Relaxed point defects in Ag2HgSiTe2Se2 (C2)

Each is one defect in a periodic cell, named by the atoms that it adds and removes. Nearby atoms may have rearranged, and its site needn't be the most stable one. Unless it was free, the lattice is the bulk crystal's, which may come from another functional.

Pd in place of one Ag atom (Ag11Hg6PdSe12Si6Te12, charge +1, atomic moments summing to 1.5 μB), relaxed in r2SCAN+rVV10:
48
Lattice="-4.0978 9.0846 -5.4803 4.0978 9.0846 5.4803 5.1808 0 -10.8775" pbc="T T T"
Se 1.538 10.611 -14.551
Ag 2.732 6.144 -12.652
Ag 2.693 11.728 -12.546
Te 0.743 7.968 -11.85
Hg 5.253 9.603 -10.744
Te 2.895 4.985 -10.096
Te 2.939 10.898 -9.918
Ag 1.029 8.883 -9.236
Se 5.719 7.519 -8.944
Se -1.002 10.572 -8.943
Se 5.705 13.608 -8.894
Si 3.858 0.328 -8.214
Si 3.893 6.373 -8.196
Si 3.875 12.472 -8.143
Se 2.057 13.622 -7.372
Se 2.073 7.459 -7.349
Ag -0.098 5.874 -6.987
Ag 6.63 8.888 -6.951
Ag 0.046 11.946 -7.02
Te 4.86 4.73 -6.49
Te 4.797 10.926 -6.337
Te -1.817 7.992 -6.19
Hg 2.597 3.464 -5.483
Hg 2.571 9.5 -5.453
Hg 2.595 15.646 -5.483
Te 0.37 4.817 -4.488
Te 7.024 7.798 -4.467
Te 0.297 10.859 -4.501
Ag 5.13 5.719 -3.954
Ag 5.183 12.067 -3.849
Pd -1.623 9.123 -3.735
Se 3.216 7.526 -3.54
Se 3.04 13.606 -3.493
Si 1.382 6.418 -2.789
Si 1.284 12.409 -2.658
Si 1.3 0.356 -2.647
Se -0.384 7.703 -2.088
Se 6.154 10.58 -1.967
Se -0.529 13.543 -1.884
Ag 4.18 8.838 -1.52
Te 2.248 4.894 -0.94
Te 2.307 10.884 -0.902
Hg -0.082 3.591 -0.171
Hg 0.024 15.581 0.016
Te 4.475 7.86 1.063
Ag 2.593 5.817 1.634
Ag 2.533 11.921 1.641
Se 3.545 10.544 3.575

Pd in place of one Ag atom (Ag11Hg6PdSe12Si6Te12, charge +3), loosely relaxed in r2SCAN+rVV10:
48
Lattice="-4.0978 9.0846 -5.4803 4.0978 9.0846 5.4803 5.1808 0 -10.8775" pbc="T T T"
Se 1.52 10.568 -14.579
Ag 2.783 6.309 -12.646
Ag 2.622 11.737 -12.613
Te 0.718 7.984 -11.809
Hg 5.184 15.464 -10.819
Hg 5.257 9.615 -10.634
Te 2.885 4.967 -10.173
Te 2.928 10.939 -9.944
Ag 1.047 8.944 -9.211
Se 5.718 7.463 -8.957
Se -1.019 10.55 -8.867
Se 5.72 13.63 -8.79
Si 3.831 0.266 -8.223
Si 3.881 6.324 -8.226
Si 3.861 12.472 -8.132
Se 2.048 7.407 -7.389
Se 2.048 13.638 -7.359
Ag -0.149 5.876 -6.987
Ag 6.55 8.9 -6.986
Ag 0.067 11.986 -7.019
Te 4.828 4.691 -6.472
Te 4.736 10.919 -6.308
Te -1.856 7.953 -6.076
Hg 2.589 3.362 -5.479
Hg 2.506 9.434 -5.503
Hg 2.569 15.629 -5.459
Te 0.385 4.796 -4.518
Te 7.02 7.769 -4.527
Te 0.25 10.822 -4.51
Ag 5.147 5.728 -3.948
Ag 5.148 12.094 -3.849
Pd -1.659 9.147 -3.654
Se 3.247 7.535 -3.567
Se 3.002 13.575 -3.468
Si 1.42 6.403 -2.85
Si 1.286 0.315 -2.59
Si 1.266 12.349 -2.62
Se -0.31 7.754 -2.143
Se 6.139 10.56 -2.015
Se -0.557 13.503 -1.894
Ag 4.149 8.856 -1.53
Te 2.233 4.909 -0.956
Te 2.295 10.867 -0.833
Hg -0.103 3.583 -0.281
Te 4.462 7.875 1.067
Ag 2.639 5.801 1.615
Ag 2.53 11.971 1.694
Se 3.51 10.501 3.576

Pd in place of one Ag atom (Ag11Hg6PdSe12Si6Te12, charge -1), loosely relaxed in r2SCAN+rVV10:
48
Lattice="-4.0978 9.0846 -5.4803 4.0978 9.0846 5.4803 5.1808 0 -10.8775" pbc="T T T"
Se 1.658 10.457 -14.395
Ag 2.751 12.062 -12.655
Ag 2.542 5.905 -12.469
Te 0.641 7.895 -11.805
Hg 5.139 9.522 -10.899
Hg 5.287 3.426 -10.733
Hg 5.647 16.135 -10.12
Te 2.981 4.821 -9.977
Te 2.921 10.961 -10.032
Ag 1.049 9.009 -9.282
Se -1.042 10.691 -9.086
Se 5.701 7.517 -8.949
Se 5.673 13.526 -8.911
Si 3.878 6.387 -8.182
Si 3.846 12.413 -8.157
Si 3.825 0.387 -8.126
Se 2.043 7.493 -7.415
Se 2.032 13.55 -7.364
Ag 0.041 5.705 -7.168
Ag 6.798 8.827 -6.975
Ag 0.033 11.795 -6.993
Te -1.602 7.994 -6.558
Te 4.798 4.819 -6.402
Te 4.763 10.782 -6.432
Hg 2.464 3.622 -5.448
Hg 2.449 9.541 -5.447
Hg 2.5 15.603 -5.402
Te 0.199 4.932 -4.507
Te 0.163 10.77 -4.453
Te 7.077 7.846 -4.413
Pd -1.556 8.719 -4.04
Ag 5.153 11.89 -3.956
Ag 5.126 5.839 -3.848
Se 3.03 13.493 -3.607
Se 3.063 7.525 -3.525
Si 1.323 0.393 -2.743
Si 1.22 6.44 -2.71
Si 1.19 12.423 -2.74
Se -0.598 7.614 -1.986
Se 6.108 10.626 -1.908
Se -0.395 13.726 -1.827
Ag 4.122 8.858 -1.567
Te 2.239 4.855 -0.968
Te 2.209 10.886 -0.964
Te 4.382 7.903 1.006
Ag 2.534 5.742 1.63
Ag 2.54 11.843 1.595
Se 3.609 10.574 3.583

Pd in place of one Ag atom (Ag11Hg6PdSe12Si6Te12, atomic moments summing to 0.8 μB), relaxed in r2SCAN+rVV10:
48
Lattice="-4.0978 9.0846 -5.4803 4.0978 9.0846 5.4803 5.1808 0 -10.8775" pbc="T T T"
Se 1.53 10.647 -14.541
Ag 2.704 6.023 -12.6
Ag 2.733 11.718 -12.515
Te 0.782 7.971 -11.891
Te 2.901 4.948 -10.026
Te 2.961 10.863 -9.919
Ag 1.011 8.857 -9.257
Se 5.712 7.54 -8.962
Se -0.983 10.581 -8.916
Se 5.704 13.59 -8.926
Si 3.864 0.352 -8.229
Si 3.903 6.393 -8.178
Si 3.89 12.456 -8.149
Se 2.063 13.581 -7.366
Se 2.102 7.506 -7.336
Ag -0.067 5.938 -6.975
Ag 6.671 8.867 -6.959
Ag 0.091 11.818 -6.887
Te 4.886 4.754 -6.477
Te 4.817 10.911 -6.35
Te -1.815 8.013 -6.168
Hg 2.631 3.458 -5.475
Hg 2.624 15.67 -5.502
Hg 2.539 9.604 -5.433
Te 0.392 4.806 -4.502
Te 7.023 7.805 -4.457
Te 0.287 10.816 -4.355
Ag 5.122 5.719 -3.923
Ag 5.152 12.014 -3.838
Se 3.2 7.529 -3.554
Pd -1.78 9.022 -3.634
Se 3.092 13.675 -3.499
Si 1.389 6.395 -2.782
Si 1.313 12.483 -2.714
Si 1.321 0.349 -2.626
Se -0.416 7.609 -2.081
Se 6.154 10.567 -1.939
Se -0.514 13.583 -1.892
Ag 4.157 8.822 -1.522
Te 2.293 4.864 -0.953
Te 2.315 10.923 -0.945
Hg -0.06 3.63 -0.168
Hg 0.061 9.576 -0.014
Hg 0.031 15.602 -0.001
Te 4.486 7.869 1.061
Ag 2.568 5.837 1.621
Ag 2.554 11.892 1.613
Se 3.562 10.555 3.577

Pd in place of one Ag atom (Ag11Hg6PdSe12Si6Te12, charge +2, atomic moments summing to 0.7 μB), loosely relaxed in r2SCAN+rVV10:
48
Lattice="-4.0978 9.0846 -5.4803 4.0978 9.0846 5.4803 5.1808 0 -10.8775" pbc="T T T"
Se 1.551 10.616 -14.585
Ag 2.761 6.22 -12.636
Ag 2.636 11.692 -12.538
Te 0.772 8.022 -11.84
Hg 5.274 9.629 -10.734
Te 2.903 4.964 -10.127
Te 2.951 10.887 -9.908
Ag 1.012 8.907 -9.183
Se 5.723 7.501 -8.963
Se -0.999 10.578 -8.875
Se 5.733 13.606 -8.838
Si 3.865 0.304 -8.247
Si 3.907 6.346 -8.218
Si 3.882 12.473 -8.133
Se 2.091 7.438 -7.359
Se 2.059 13.616 -7.357
Ag -0.101 5.914 -6.987
Ag 6.591 8.893 -6.974
Ag 0.064 11.937 -6.948
Te 4.868 4.715 -6.476
Te 4.775 10.92 -6.317
Te -1.831 7.978 -6.079
Hg 2.616 3.396 -5.505
Hg 2.536 9.503 -5.457
Hg 2.615 15.664 -5.514
Te 0.4 4.792 -4.522
Te 7.048 7.78 -4.508
Te 0.279 10.836 -4.439
Ag 5.156 5.731 -3.938
Ag 5.143 12.085 -3.841
Se 3.251 7.536 -3.567
Pd -1.688 9.123 -3.608
Se 3.03 13.628 -3.477
Si 1.434 6.394 -2.847
Si 1.308 0.335 -2.594
Si 1.294 12.41 -2.633
Se -0.326 7.694 -2.138
Se 6.163 10.566 -2.009
Se -0.552 13.511 -1.878
Ag 4.199 8.822 -1.516
Te 2.269 4.924 -0.943
Te 2.33 10.876 -0.893
Hg -0.083 3.624 -0.272
Hg 0.023 15.48 0.022
Te 4.501 7.856 1.08
Ag 2.617 5.831 1.649
Ag 2.552 11.92 1.644
Se 3.537 10.526 3.584

One Hg vacancy (Ag16Hg7Se16Si8Te16), relaxed in r2SCAN+rVV10:
63
Lattice="0 -12.1129 0 10.7859 0 5.5219 -15.9667 18.1693 5.3556" pbc="T T T"
Hg 0 -2.668 0
Te -1.762 -7.368 0.862
Te -2.195 -1.138 0.851
Ag 2.548 -6.126 1.414
Ag -3.93 3.214 1.512
Ag -4.092 -3.041 1.564
Ag 2.441 0.087 1.657
Se 0.366 1.633 1.868
Se 0.534 -4.481 2.04
Si -1.294 -5.729 2.672
Si -7.992 -2.681 2.702
Si -1.27 0.361 2.707
Si 5.393 -8.714 2.761
Si 5.393 -2.665 2.761
Se 3.545 -7.534 3.41
Se -3.092 -4.528 3.431
Se 3.583 -1.454 3.449
Se -3.117 1.549 3.386
Se -9.755 4.566 3.442
Se -9.784 10.618 3.474
Ag -5.109 -0.104 3.804
Ag 1.5 2.901 3.794
Ag -5.149 5.971 3.784
Ag 1.53 -3.03 3.937
Te -7.038 1.854 4.468
Te -7.035 7.929 4.529
Te 6.305 -10.21 4.61
Te 6.278 -4.198 4.603
Te -0.441 -1.162 4.579
Te -0.359 4.905 4.551
Hg 4.025 -5.647 5.4
Hg 4.079 0.457 5.438
Hg -2.551 3.385 5.404
Hg -9.26 6.513 5.439
Hg -2.63 -2.672 5.473
Hg -9.205 12.522 5.478
Te 1.854 1.872 6.349
Te -4.739 4.894 6.298
Te -11.485 7.959 6.268
Te -4.822 10.961 6.326
Te -11.458 13.972 6.275
Te 1.857 -4.203 6.41
Ag -6.71 3.027 6.94
Ag -0.032 -0.085 7.094
Ag -0.072 5.952 7.074
Ag -6.681 8.957 7.083
Se 4.574 -1.491 7.435
Se -2.089 1.528 7.447
Se -8.764 4.603 7.429
Se 4.604 4.562 7.404
Se -2.064 7.606 7.491
Se -8.726 10.635 7.467
Si 2.811 3.376 8.176
Si -3.911 6.418 8.17
Si -3.887 12.441 8.205
Se -5.714 13.688 8.838
Se -5.547 7.69 9.01
Ag -7.622 6.143 9.22
Ag -1.089 3.016 9.314
Ag -1.251 9.27 9.366
Ag -7.729 12.043 9.463
Te -2.986 4.918 10.027
Te -3.419 10.801 10.016

Al in place of one Si atom (Ag12AlHg6Se12Si5Te12, charge -1), relaxed in r2SCAN+rVV10:
48
Lattice="-4.0978 9.0846 -5.4803 4.0978 9.0846 5.4803 5.1808 0 -10.8775" pbc="T T T"
Se 1.715 10.628 -14.442
Ag 2.617 5.851 -12.468
Ag 2.686 11.928 -12.452
Te 0.781 7.889 -11.816
Hg 5.123 9.611 -10.892
Hg 5.169 15.717 -10.875
Te 2.97 4.819 -9.94
Te 2.89 10.929 -9.899
Ag 1.022 8.856 -9.271
Se 5.67 7.547 -8.984
Se -1.007 10.594 -9.008
Se 5.69 13.623 -8.973
Al 3.887 0.437 -8.155
Si 3.888 6.389 -8.159
Si 3.888 12.498 -8.158
Se 2.107 7.543 -7.328
Se 2.086 13.626 -7.345
Ag 0.075 5.834 -7.048
Ag 6.752 8.857 -7.038
Ag 0.069 11.895 -7.046
Te -1.821 7.875 -6.454
Te 4.805 4.814 -6.384
Te 4.883 10.93 -6.416
Hg 2.484 3.496 -5.546
Hg 2.651 9.61 -5.425
Hg 2.612 15.711 -5.434
Te 0.309 4.874 -4.476
Te 6.998 7.888 -4.496
Te 0.37 10.898 -4.497
Ag 5.158 5.844 -3.858
Ag -1.542 8.853 -3.906
Ag 5.11 11.923 -3.862
Se 3.113 7.55 -3.515
Se 3.091 13.623 -3.524
Si 1.298 0.369 -2.72
Si 1.297 6.429 -2.72
Si 1.3 12.476 -2.721
Se -0.516 7.553 -1.925
Se 6.058 10.622 -1.866
Se -0.486 13.63 -1.916
Ag 4.13 8.848 -1.53
Te 2.284 4.873 -0.964
Te 2.224 10.899 -0.941
Hg 0.109 3.493 0.108
Te 4.417 7.871 1.017
Ag 2.513 5.832 1.608
Ag 2.53 11.893 1.609
Se 3.602 10.592 3.571

Al in place of one Si atom (Ag12AlHg6Se12Si5Te12, charge +1), relaxed in r2SCAN+rVV10:
48
Lattice="-4.0978 9.0846 -5.4803 4.0978 9.0846 5.4803 5.1808 0 -10.8775" pbc="T T T"
Se 1.684 10.548 -14.387
Ag 2.723 12.016 -12.571
Ag 2.62 5.943 -12.492
Te 0.722 7.861 -11.745
Hg 5.098 9.588 -10.78
Hg 5.186 15.657 -10.768
Hg 5.305 3.482 -10.637
Te 2.96 4.847 -9.978
Te 2.856 11.024 -9.967
Ag 1.069 8.956 -9.252
Se 5.673 7.489 -8.983
Se -1.045 10.559 -8.97
Se 5.717 13.595 -8.918
Al 3.828 0.339 -8.15
Si 3.852 6.398 -8.148
Si 3.87 12.497 -8.143
Se 2.08 7.561 -7.337
Se 2.125 13.727 -7.341
Ag 6.774 8.962 -7.174
Ag 0.192 12.001 -7.23
Ag 0.077 5.86 -7.057
Te 4.732 4.757 -6.421
Te -1.858 7.851 -6.412
Te 4.8 10.869 -6.423
Hg 2.431 3.461 -5.482
Hg 2.613 9.528 -5.31
Hg 2.608 15.703 -5.208
Te 6.966 7.877 -4.613
Te 0.342 10.981 -4.602
Te 0.258 4.857 -4.49
Ag 5.232 5.768 -3.941
Ag -1.453 8.919 -3.9
Ag 5.174 11.923 -3.935
Se 3.125 7.457 -3.5
Se 3.112 13.577 -3.492
Si 1.253 0.341 -2.67
Si 1.267 6.383 -2.713
Si 1.276 12.46 -2.717
Se -0.502 7.571 -1.926
Se 6.055 10.645 -1.911
Se -0.474 13.685 -1.938
Ag 4.13 8.935 -1.642
Te 2.244 4.799 -0.979
Te 2.162 10.863 -0.943
Te 4.376 7.953 0.962
Ag 2.59 5.819 1.526
Ag 2.53 11.833 1.613
Se 3.598 10.623 3.613

Al in place of one Si atom (Ag12AlHg6Se12Si5Te12, atomic moments summing to 0.7 μB), relaxed in r2SCAN+rVV10:
48
Lattice="-4.0978 9.0846 -5.4803 4.0978 9.0846 5.4803 5.1808 0 -10.8775" pbc="T T T"
Se 1.7 10.613 -14.414
Ag 2.669 11.942 -12.452
Ag 2.591 5.854 -12.447
Te 0.773 7.882 -11.75
Hg 5.122 9.591 -10.898
Te 2.986 4.81 -9.934
Te 2.899 10.931 -9.904
Ag 1.011 8.917 -9.206
Se 5.675 7.53 -8.99
Se -1.021 10.6 -9.009
Se 5.69 13.642 -8.963
Al 3.887 0.371 -8.156
Si 3.887 6.398 -8.158
Si 3.888 12.501 -8.158
Se 2.088 13.646 -7.354
Se 2.1 7.53 -7.325
Ag 6.764 8.915 -7.106
Ag 0.096 11.905 -7.082
Ag 0.057 5.838 -7.043
Te 4.79 4.806 -6.387
Te -1.813 7.894 -6.426
Te 4.873 10.929 -6.412
Hg 2.461 3.49 -5.562
Hg 2.652 9.589 -5.415
Hg 2.599 15.689 -5.399
Te 7.002 7.881 -4.562
Te 0.302 4.86 -4.478
Te 0.374 10.906 -4.518
Ag 5.184 5.849 -3.875
Ag -1.528 8.897 -3.866
Ag 5.116 11.941 -3.865
Se 3.114 7.526 -3.514
Se 3.09 13.618 -3.517
Si 1.297 0.353 -2.718
Si 1.298 6.407 -2.719
Si 1.298 12.463 -2.718
Se -0.518 7.528 -1.925
Se 6.075 10.613 -1.898
Se -0.491 13.623 -1.922
Ag 4.125 8.894 -1.574
Te 2.292 4.858 -0.96
Te 2.223 10.901 -0.922
Hg -0.001 15.691 -0.032
Hg 0.134 3.489 0.125
Te 4.411 7.894 0.988
Ag 2.538 5.837 1.603
Ag 2.506 11.901 1.64
Se 3.615 10.599 3.573

One Te vacancy (Ag16Hg8Se16Si8Te15), relaxed in r2SCAN+rVV10:
63
Lattice="0 -12.1129 0 10.7859 0 5.5219 -15.9667 18.1693 5.3556" pbc="T T T"
Te -2.178 -1.19 0.931
Te -2.303 -7.423 1.004
Ag -4.154 -3.122 1.502
Ag 2.581 -6.289 1.598
Ag 2.498 -0.035 1.701
Ag -4.332 2.571 1.688
Se 0.498 -4.637 1.878
Se 0.485 1.638 2.033
Si -1.391 -5.639 2.51
Si -1.305 0.39 2.745
Si -8.006 3.346 2.708
Si 5.352 -8.794 2.793
Se -3.073 -4.509 3.446
Se -9.867 4.443 3.442
Se -9.76 10.542 3.437
Se 3.633 -1.537 3.507
Se 3.541 -7.627 3.583
Se -2.924 1.641 3.643
Ag 1.516 -3.125 3.713
Ag -5.02 0.081 3.743
Ag -5.064 5.831 3.982
Ag 1.413 2.942 4.057
Te -7.069 7.768 4.443
Te 6.381 -4.268 4.541
Te -0.286 -1.15 4.519
Te -7.085 1.83 4.529
Te 6.315 1.763 4.574
Hg -0.653 4.944 4.619
Hg -9.316 6.426 5.413
Hg -9.285 12.518 5.439
Hg 4.198 -5.691 5.525
Hg -2.546 -2.404 5.488
Hg 4.059 0.412 5.537
Te 1.934 -4.226 6.261
Te -4.21 4.624 6.251
Te -11.516 7.9 6.289
Te -4.863 10.968 6.301
Te -11.536 13.911 6.307
Te 1.802 1.777 6.469
Ag -6.427 3.157 6.917
Ag -6.757 8.986 6.884
Ag -0.231 -0.175 7.16
Ag 0.061 6.094 7.217
Se -2.191 1.527 7.323
Se -8.729 4.475 7.321
Se -2.062 7.583 7.297
Se -8.808 10.576 7.43
Se 4.601 -1.525 7.517
Se 4.615 4.495 7.512
Si -3.854 6.315 8.03
Si -10.548 15.438 8.095
Si 2.803 -2.762 8.192
Si -3.874 12.437 8.155
Se -5.691 7.502 8.75
Se -5.728 13.603 8.866
Ag -1.057 8.953 9.242
Ag -1.239 2.833 9.314
Ag -7.696 5.853 9.253
Ag -7.636 11.859 9.377
Te -2.929 4.97 10.01
Te -3.018 10.848 9.956
Hg -5.265 9.414 10.72
Hg -5.2 15.62 10.665
